Relaxed structures: Pm-3m BaSnO3(100) on Pm-3m SrZrO3(100)

1 cell of BaSnO3(100) on 1 of SrZrO3(100), with [001] along [010]; the film is strained by +0.4% and +0.4% in the plane and +0.0% along its normal. The learned potential PET-MAD placed the film on the substrate, for up to three pairs of terminations. DFT then relaxed up to 6 Å on each side of the interface, with the rest of the substrate held and the rest of the film rigid, and the same atoms of each slab alone.

The interface (5 Ba, 30 O, 5 Sn, 5 Sr and 5 Zr atoms), relaxed in r2SCAN+rVV10:
50
Lattice="4.1398 0 0 0 4.1398 0 0 0 53.76" pbc="T T F"
O 0.002 2.064 7.396
Zr 2.068 2.065 7.383
O 2.075 4.136 7.396
Sr 4.132 4.134 9.217
O 2.075 2.068 9.336
O 0.004 2.07 11.423
Zr 2.071 2.069 11.428
O 2.084 4.139 11.425
Sr 0 0 13.474
O 2.07 2.07 13.474
O 2.07 0 15.544
O 0 2.07 15.544
Zr 2.07 2.07 15.544
Sr 0 0 17.614
O 2.07 2.07 17.614
O 2.07 0 19.683
O 0 2.07 19.683
Zr 2.07 2.07 19.683
Sr 4.135 0.034 21.752
O 2.075 2.048 21.751
O 0.004 2.041 23.801
Zr 2.072 2.072 23.812
O 2.078 4.132 23.802
Sr 0.004 0.022 25.88
O 2.071 2.059 25.878
O 2.072 0 27.836
O 0.002 2.07 27.835
Sn 2.072 2.072 27.881
Ba 0.003 0.002 29.917
O 2.072 2.071 29.932
O 2.073 0.002 31.979
O 0.002 2.072 31.978
Sn 2.072 2.072 31.98
Ba 0.003 0.003 34.033
O 2.072 2.073 34.033
O 2.072 0.003 36.094
O 0.003 2.073 36.094
Sn 2.072 2.073 36.094
Ba 0.003 0.003 38.155
O 2.072 2.073 38.155
O 2.072 0.003 40.216
O 0.003 2.073 40.216
Sn 2.072 2.073 40.216
Ba 0 0.001 42.244
O 2.072 2.074 42.274
O 2.073 0.001 44.318
O 0.002 2.071 44.318
Sn 2.072 2.071 44.34
Ba 0.003 0.001 46.246
O 2.069 2.071 46.376

The strained slab of Pm-3m BaSnO3(100) alone (5 Ba, 15 O and 5 Sn atoms), relaxed in r2SCAN+rVV10:
25
Lattice="4.1398 0 0 0 4.1398 0 0 0 32" pbc="T T F"
O 2.074 0.009 6.768
O 0.004 2.079 6.768
Sn 2.074 2.079 6.779
Ba 0.003 0.009 8.749
O 2.074 2.079 8.793
O 2.074 0.01 10.844
O 0.004 2.08 10.844
Sn 2.074 2.08 10.852
Ba 0.004 0.01 12.901
O 2.074 2.08 12.901
O 2.074 0.01 14.962
O 0.004 2.08 14.962
Sn 2.074 2.08 14.962
Ba 0.004 0.01 17.023
O 2.074 2.08 17.023
O 2.074 0.01 19.084
O 0.004 2.08 19.084
Sn 2.074 2.08 19.084
Ba 0.001 0.008 21.112
O 2.073 2.081 21.142
O 2.074 0.008 23.186
O 0.003 2.078 23.186
Sn 2.073 2.079 23.209
Ba 0.004 0.008 25.114
O 2.07 2.078 25.244

The interface (5 Ba, 30 O, 5 Sn, 5 Sr and 5 Zr atoms), relaxed in r2SCAN+rVV10:
50
Lattice="4.1398 0 0 0 4.1398 0 0 0 53.76" pbc="T T F"
O 2.052 2.053 7.278
Sr 0.012 0.011 7.589
Zr 2.069 2.069 9.303
O 4.137 2.063 9.36
O 2.067 4.137 9.359
O 2.069 2.069 11.435
Sr 0 4.137 11.495
O 2.07 0 13.49
O 0 2.07 13.49
Zr 2.07 2.07 13.49
Sr 0 0 15.56
O 2.07 2.07 15.56
O 2.07 0 17.63
O 0 2.07 17.63
Zr 2.07 2.07 17.63
Sr 0 0 19.7
O 2.07 2.07 19.7
O 0.002 2.066 21.766
Zr 2.07 2.07 21.767
O 2.076 4.139 21.766
Sr 4.131 0.005 23.837
O 2.075 2.068 23.837
O 2.073 0.001 25.851
O 0.001 2.071 25.851
Zr 2.07 2.072 25.888
Ba 0.001 0.002 28.004
O 2.071 2.072 28.007
O 2.071 0.002 30.046
O 0.001 2.072 30.046
Sn 2.071 2.072 30.052
Ba 0.001 0.002 32.106
O 2.071 2.072 32.106
O 2.071 0.003 34.158
O 0.001 2.072 34.158
Sn 2.071 2.072 34.158
Ba 0.001 0.003 36.219
O 2.071 2.072 36.219
O 2.071 0.003 38.28
O 0.001 2.072 38.28
Sn 2.071 2.072 38.28
Ba 0.001 0.003 40.341
O 2.071 2.072 40.341
O 2.073 0.002 42.395
O 0.002 2.071 42.396
Sn 2.072 2.072 42.39
O 2.071 2.071 44.447
Ba 4.139 4.139 44.501
O 2.074 0 46.482
Sn 2.069 2.071 46.469
O 4.139 2.069 46.482

The strained slab of Pm-3m BaSnO3(100) alone (5 Ba, 15 O and 5 Sn atoms), relaxed in r2SCAN+rVV10:
25
Lattice="4.1398 0 0 0 4.1398 0 0 0 32" pbc="T T F"
O 2.07 2.078 6.759
Ba 0 0.007 6.897
O 2.07 0.008 8.821
O 0 2.078 8.821
Sn 2.07 2.078 8.79
Ba 0 0.008 10.886
O 2.07 2.078 10.864
O 2.071 0.009 12.918
O 0.001 2.079 12.918
Sn 2.071 2.079 12.918
Ba 0.001 0.009 14.979
O 2.071 2.079 14.979
O 2.071 0.009 17.04
O 0.001 2.079 17.04
Sn 2.071 2.079 17.04
Ba 0.001 0.009 19.1
O 2.071 2.079 19.1
O 2.073 0.008 21.155
O 0.002 2.078 21.156
Sn 2.072 2.078 21.15
O 2.07 2.077 23.207
Ba 4.139 0.005 23.261
O 2.074 0.006 25.242
Sn 2.069 2.077 25.229
O 4.139 2.075 25.242

The interface (5 Ba, 30 O, 5 Sn, 5 Sr and 5 Zr atoms), relaxed in r2SCAN+rVV10:
50
Lattice="4.1398 0 0 0 4.1398 0 0 0 53.76" pbc="T T F"
O 2.052 2.053 7.115
Sr 0.012 0.011 7.426
Zr 2.069 2.069 9.14
O 4.137 2.063 9.197
O 2.067 4.137 9.197
O 2.069 2.069 11.272
Sr 0 4.137 11.333
O 2.07 0 13.328
O 0 2.07 13.328
Zr 2.07 2.07 13.328
Sr 0 0 15.398
O 2.07 2.07 15.398
O 2.07 0 17.468
O 0 2.07 17.468
Zr 2.07 2.07 17.468
Sr 0 0 19.538
O 2.07 2.07 19.538
O 2.125 0.005 21.561
O 0.01 2.082 21.608
Zr 2.041 2.073 21.595
O 2.252 2.079 23.675
Sr 3.861 4.133 23.67
O 1.806 0.01 25.333
Zr 1.903 2.059 25.696
O 3.972 2.098 26.05
O 1.918 2.117 27.898
Sn 3.987 2.134 28.169
O 3.986 0.059 28.359
Ba 1.916 0.063 30.178
O 3.987 2.13 30.203
O 1.916 2.132 32.233
O 3.986 0.062 32.275
Sn 3.986 2.132 32.257
Ba 1.915 0.063 34.307
O 3.985 2.133 34.307
O 3.985 0.063 36.368
O 1.915 2.133 36.368
Sn 3.985 2.133 36.368
Ba 1.915 0.063 38.429
O 3.985 2.133 38.429
O 3.985 0.063 40.49
O 1.915 2.133 40.49
Sn 3.985 2.133 40.49
Ba 1.913 0.061 42.518
O 3.985 2.133 42.549
O 3.985 0.061 44.592
O 1.915 2.131 44.593
Sn 3.985 2.131 44.615
Ba 1.915 0.06 46.521
O 3.981 2.131 46.65
